Relaxed structures: P63/mmc Ti2GaC(0001) on C2/c Nb2O5(100)

10 cells of Ti2GaC(0001) on 3 of Nb2O5(100), with [1-100] along [001]; the film is strained by +4.5% and −4.7% in the plane and +0.2% along its normal. The learned potential PET-MAD placed the film on the substrate, for up to three pairs of terminations. DFT then relaxed up to 6 Å on each side of the interface, with the rest of the substrate held and the rest of the film rigid, and the same atoms of each slab alone.

The interface (20 C, 20 Ga, 36 Nb, 90 O and 40 Ti atoms), relaxed in r2SCAN+rVV10:
206
Lattice="0 5.5447 0 -14.6041 0 0 0 0 43.2" pbc="T T F"
O -9.876 2.349 6.882
O -5.008 2.349 6.882
O -0.14 2.349 6.882
O -14.463 5.122 6.885
O -9.595 5.122 6.885
O -4.726 5.122 6.885
Nb -10.822 0.767 7.683
Nb -5.954 0.767 7.683
Nb -1.086 0.767 7.683
O -12.273 2.125 7.667
O -7.405 2.125 7.667
O -2.537 2.125 7.667
Nb -13.527 3.539 7.682
Nb -8.659 3.539 7.682
Nb -3.791 3.539 7.682
O -12.067 4.896 7.665
O -7.199 4.896 7.665
O -2.331 4.896 7.665
O -10.251 0.87 9.474
O -5.383 0.87 9.474
O -0.515 0.87 9.474
O -14.091 3.641 9.474
O -9.223 3.641 9.474
O -4.355 3.641 9.474
O -12.452 0.005 10.81
O -7.584 0.005 10.81
O -2.716 0.005 10.81
O -11.89 2.777 10.81
O -7.022 2.777 10.81
O -2.154 2.777 10.81
Nb -10.919 1.32 11.211
Nb -6.051 1.32 11.211
Nb -1.183 1.32 11.211
Nb -13.42 4.093 11.212
Nb -8.552 4.093 11.212
Nb -3.684 4.093 11.212
O -14.252 2.2 12.017
O -9.384 2.2 12.017
O -4.516 2.2 12.017
O -10.088 4.972 12.017
O -5.22 4.972 12.017
O -0.352 4.972 12.017
O -11.818 1.142 13.109
O -6.95 1.142 13.109
O -2.082 1.142 13.109
O -12.522 3.915 13.109
O -7.654 3.915 13.109
O -2.786 3.915 13.109
Nb -13.345 2.033 13.924
Nb -8.477 2.033 13.924
Nb -3.609 2.033 13.924
Nb -10.995 4.805 13.924
Nb -6.127 4.805 13.924
Nb -1.259 4.805 13.924
O -14.328 0.571 14.307
O -9.46 0.571 14.307
O -4.592 0.571 14.307
O -10.012 3.344 14.307
O -5.144 3.344 14.307
O -0.276 3.344 14.307
O -12.656 2.5 15.646
O -7.788 2.5 15.646
O -2.92 2.5 15.646
O -11.684 5.272 15.646
O -6.816 5.272 15.646
O -1.948 5.272 15.646
O -10.012 1.657 16.985
O -5.144 1.657 16.985
O -0.276 1.657 16.985
O -14.328 4.429 16.985
O -9.46 4.429 16.985
O -4.592 4.429 16.985
Nb -10.995 0.195 17.368
Nb -6.127 0.195 17.368
Nb -1.259 0.195 17.368
Nb -13.345 2.967 17.368
Nb -8.477 2.967 17.368
Nb -3.609 2.967 17.368
O -12.522 1.086 18.183
O -7.654 1.086 18.183
O -2.786 1.086 18.183
O -11.818 3.858 18.183
O -6.95 3.858 18.183
O -2.082 3.858 18.183
O -5.154 0.031 19.243
O -4.581 2.804 19.243
O -9.352 2.695 19.268
O -14.283 2.754 19.264
O -10.057 5.527 19.264
O -0.383 5.467 19.268
Nb -13.487 1.065 20.018
Nb -10.853 3.838 20.019
Nb -8.53 1.038 20.143
Nb -3.707 1.072 20.058
Nb -6.029 3.845 20.058
Nb -1.206 3.81 20.143
O -7.141 2.469 20.698
O -2.595 5.24 20.698
O -12.067 2.573 20.778
O -12.273 5.346 20.779
O -2.545 2.529 20.903
O -7.192 5.3 20.904
O -0.134 1.112 21.627
O -9.601 3.885 21.627
O -9.761 1.078 21.748
O -4.681 1.152 21.729
O -14.578 3.85 21.747
O -5.054 3.924 21.728
Nb -13.32 2.414 22.396
Nb -11.019 5.186 22.396
Nb -8.456 2.53 22.456
Nb -1.279 5.303 22.455
Nb -3.769 2.701 22.867
Nb -5.966 5.473 22.867
O -7.543 1 23.314
O -12.192 1.088 23.332
O -2.191 3.772 23.315
O -12.147 3.861 23.333
O -2.554 1.124 23.558
O -7.181 3.896 23.558
O -5.361 1.918 24.007
O -4.373 4.69 24.006
O -14.415 2.295 24.129
O -9.674 2.564 24.064
O -9.923 5.067 24.129
O -0.062 5.336 24.064
Ti -4.036 1.022 25.224
Ti -13.03 1.12 25.227
Ti -1.17 1.135 25.243
Ti -5.697 3.794 25.224
Ti -11.308 3.892 25.227
Ti -8.564 3.907 25.243
Ti -9.95 1.071 25.29
Ti -6.953 1.115 25.289
Ti -14.388 3.844 25.29
Ti -2.781 3.887 25.289
C -2.654 0.134 26.442
C -11.452 0.177 26.382
C -8.499 0.191 26.425
C -5.575 0.162 26.447
C -12.885 2.949 26.382
C -7.079 2.906 26.442
C -4.159 2.934 26.447
C -1.235 2.964 26.425
C -14.363 0.237 26.558
C -9.974 3.01 26.559
Ti -11.457 2.026 27.54
Ti -12.881 4.798 27.54
Ti -8.52 2.026 27.587
Ti -5.584 2.01 27.596
Ti -2.676 2.004 27.557
Ti -14.359 2.051 27.627
Ti -9.979 4.824 27.627
Ti -7.057 4.777 27.558
Ti -4.15 4.782 27.596
Ti -1.213 4.798 27.587
Ga -12.899 1.035 29.761
Ga -9.978 1.035 29.761
Ga -7.057 1.035 29.761
Ga -4.136 1.035 29.761
Ga -1.215 1.035 29.761
Ga -14.359 3.808 29.761
Ga -11.438 3.808 29.761
Ga -8.517 3.808 29.761
Ga -5.597 3.808 29.761
Ga -2.676 3.808 29.761
Ti -14.361 2.006 31.917
Ti -11.44 2.006 31.917
Ti -8.52 2.006 31.917
Ti -5.599 2.006 31.917
Ti -2.678 2.006 31.917
Ti -12.901 4.779 31.917
Ti -9.98 4.779 31.917
Ti -7.059 4.779 31.917
Ti -4.138 4.779 31.917
Ti -1.218 4.779 31.917
C -14.362 0.164 33.063
C -11.441 0.164 33.063
C -8.52 0.164 33.063
C -5.599 0.164 33.063
C -2.678 0.164 33.063
C -12.901 2.937 33.063
C -9.98 2.937 33.063
C -7.06 2.937 33.063
C -4.139 2.937 33.063
C -1.218 2.937 33.063
Ti -12.901 1.095 34.218
Ti -9.98 1.095 34.218
Ti -7.059 1.095 34.218
Ti -4.138 1.095 34.218
Ti -1.217 1.095 34.218
Ti -14.361 3.868 34.218
Ti -11.44 3.868 34.218
Ti -8.519 3.868 34.218
Ti -5.598 3.868 34.218
Ti -2.678 3.868 34.218
Ga -14.359 2.061 36.354
Ga -11.438 2.061 36.354
Ga -8.517 2.061 36.354
Ga -5.597 2.061 36.354
Ga -2.676 2.061 36.354
Ga -12.899 4.833 36.354
Ga -9.978 4.833 36.354
Ga -7.057 4.833 36.354
Ga -4.136 4.833 36.354
Ga -1.215 4.833 36.354

The strained slab of P63/mmc Ti2GaC(0001) alone (20 C, 20 Ga and 40 Ti atoms), relaxed in r2SCAN+rVV10:
80
Lattice="0 5.5447 0 -14.6041 0 0 0 0 25.6" pbc="T T F"
Ti -12.895 1.091 7.264
Ti -9.974 1.091 7.264
Ti -7.054 1.092 7.264
Ti -4.133 1.091 7.264
Ti -1.212 1.09 7.264
Ti -14.356 3.864 7.264
Ti -11.435 3.863 7.264
Ti -8.514 3.862 7.264
Ti -5.593 3.863 7.264
Ti -2.672 3.863 7.264
C -14.356 0.157 8.387
C -11.435 0.157 8.386
C -8.514 0.157 8.386
C -5.593 0.157 8.386
C -2.672 0.157 8.386
C -12.895 2.93 8.386
C -9.975 2.93 8.387
C -7.053 2.93 8.387
C -4.133 2.93 8.386
C -1.212 2.93 8.386
Ti -14.356 2.001 9.549
Ti -11.435 2.001 9.549
Ti -8.514 2.001 9.55
Ti -5.593 2.001 9.55
Ti -2.672 2.001 9.549
Ti -12.895 4.774 9.55
Ti -9.974 4.774 9.549
Ti -7.053 4.774 9.549
Ti -4.133 4.774 9.549
Ti -1.212 4.774 9.549
Ga -12.894 1.016 11.729
Ga -9.973 1.016 11.729
Ga -7.053 1.016 11.729
Ga -4.132 1.016 11.729
Ga -1.211 1.016 11.729
Ga -14.355 3.788 11.729
Ga -11.434 3.788 11.729
Ga -8.513 3.788 11.729
Ga -5.592 3.788 11.729
Ga -2.671 3.788 11.729
Ti -14.357 1.987 13.885
Ti -11.436 1.987 13.885
Ti -8.515 1.987 13.885
Ti -5.594 1.987 13.885
Ti -2.674 1.987 13.885
Ti -12.896 4.759 13.885
Ti -9.976 4.759 13.885
Ti -7.055 4.759 13.885
Ti -4.134 4.759 13.885
Ti -1.213 4.759 13.885
C -14.357 0.145 15.031
C -11.437 0.145 15.031
C -8.516 0.145 15.031
C -5.595 0.145 15.031
C -2.674 0.145 15.031
C -12.897 2.917 15.031
C -9.976 2.917 15.031
C -7.055 2.917 15.031
C -4.134 2.917 15.031
C -1.214 2.917 15.031
Ti -12.896 1.076 16.186
Ti -9.975 1.076 16.186
Ti -7.055 1.076 16.186
Ti -4.134 1.076 16.186
Ti -1.213 1.076 16.186
Ti -14.357 3.848 16.186
Ti -11.436 3.848 16.186
Ti -8.515 3.848 16.186
Ti -5.594 3.848 16.186
Ti -2.673 3.848 16.186
Ga -14.355 2.042 18.322
Ga -11.434 2.042 18.322
Ga -8.513 2.042 18.322
Ga -5.592 2.042 18.322
Ga -2.671 2.042 18.322
Ga -12.894 4.814 18.322
Ga -9.973 4.814 18.322
Ga -7.053 4.814 18.322
Ga -4.132 4.814 18.322
Ga -1.211 4.814 18.322
